Relaxed structures: P-3m1 HfTe2(0001) on Pm-3m NiAl(110)

4 cells of HfTe2(0001) on 5 of NiAl(110), with [11-20] along [1-10]; the film is strained by +4.0% and +1.9% in the plane and −2.4% along its normal. The learned potential PET-MAD placed the film on the substrate, for up to three pairs of terminations. DFT then relaxed up to 6 Å on each side of the interface, with the rest of the substrate held and the rest of the film rigid, and the same atoms of each slab alone.

The interface (30 Al, 8 Hf, 30 Ni and 16 Te atoms), relaxed in r2SCAN+rVV10:
84
Lattice="0 4.0408 0 -14.2862 0 0 0 0 35.84" pbc="T T F"
Al -12.858 0.004 6.502
Al -10.001 0.004 6.502
Al -7.144 0.004 6.502
Al -4.286 0.004 6.502
Al -1.429 0.004 6.502
Ni -11.429 2.023 6.64
Ni -8.572 2.023 6.64
Ni -5.715 2.023 6.64
Ni -2.857 2.023 6.64
Ni 0 2.023 6.64
Al -12.858 2.02 8.562
Al -10.001 2.02 8.562
Al -7.144 2.02 8.562
Al -4.287 2.02 8.562
Al -1.429 2.02 8.562
Ni -11.43 4.04 8.617
Ni -8.573 4.04 8.617
Ni -5.715 4.04 8.617
Ni -2.858 4.04 8.617
Ni -0.001 4.04 8.617
Al -12.858 0 10.594
Al -10.001 0 10.594
Al -7.144 0 10.594
Al -4.286 0 10.594
Al -1.429 0 10.594
Ni -11.429 2.02 10.585
Ni -8.572 2.02 10.585
Ni -5.714 2.02 10.585
Ni -2.857 2.02 10.585
Ni 0 2.02 10.585
Ni -11.41 0.013 12.619
Ni -5.735 0.008 12.616
Al -12.839 2.023 12.605
Al -9.993 2.02 12.625
Al -7.151 2.019 12.625
Al -4.304 2.022 12.601
Al -1.428 2.02 12.578
Ni -14.271 4.039 12.611
Ni -8.572 4.026 12.644
Ni -2.872 4.039 12.609
Ni -11.429 2.032 14.649
Ni -5.712 2.034 14.646
Ni -2.85 2.011 14.579
Ni -0.011 2.016 14.581
Al -12.84 4.038 14.613
Al -4.306 4.038 14.607
Al -1.426 4.04 14.572
Al -10.004 0.005 14.678
Al -7.141 0.006 14.681
Ni -8.571 2.013 14.661
Ni -0.027 0.003 16.489
Ni -2.832 4.038 16.472
Ni -8.579 0.061 16.643
Al -12.905 1.998 16.603
Al -4.237 2.001 16.611
Al -1.432 2.031 16.642
Al -10.017 2.042 16.658
Al -7.125 2.039 16.656
Ni -11.503 4 16.683
Ni -5.637 4.009 16.673
Te -12.042 3.454 19.244
Te -5.053 3.483 19.219
Te -8.545 1.205 19.254
Te -1.389 1.376 19.362
Hf -10.863 1.388 21.029
Hf -3.837 1.44 20.993
Hf -7.382 3.282 21.035
Hf -0.114 3.422 21.023
Te -2.58 3.455 22.603
Te -6.164 1.287 22.672
Te -13.244 1.395 22.687
Te -9.714 3.397 22.708
Te -8.504 1.384 25.918
Te -1.361 1.384 25.918
Te -12.076 3.405 25.918
Te -4.933 3.405 25.918
Hf -10.872 1.379 27.608
Hf -3.728 1.379 27.608
Hf -7.3 3.4 27.608
Hf -0.157 3.4 27.608
Te -13.241 1.386 29.305
Te -6.098 1.386 29.305
Te -9.67 3.406 29.305
Te -2.527 3.406 29.305

The strained slab of P-3m1 HfTe2(0001) alone (8 Hf and 16 Te atoms), relaxed in r2SCAN+rVV10:
24
Lattice="0 4.0408 0 -14.2862 0 0 0 0 24" pbc="T T F"
Te -8.525 1.395 6.975
Te -1.384 1.397 6.971
Te -12.099 3.419 6.972
Te -4.955 3.416 6.973
Hf -10.894 1.391 8.668
Hf -3.749 1.391 8.668
Hf -7.32 3.405 8.67
Hf -0.179 3.415 8.667
Te -13.264 1.401 10.355
Te -6.119 1.396 10.358
Te -9.691 3.422 10.357
Te -2.548 3.421 10.358
Te -8.481 1.396 13.642
Te -1.338 1.396 13.642
Te -12.052 3.416 13.642
Te -4.909 3.416 13.642
Hf -10.848 1.391 15.332
Hf -3.705 1.391 15.332
Hf -7.277 3.411 15.332
Hf -0.133 3.411 15.332
Te -13.218 1.397 17.029
Te -6.075 1.397 17.029
Te -9.646 3.418 17.029
Te -2.503 3.418 17.029
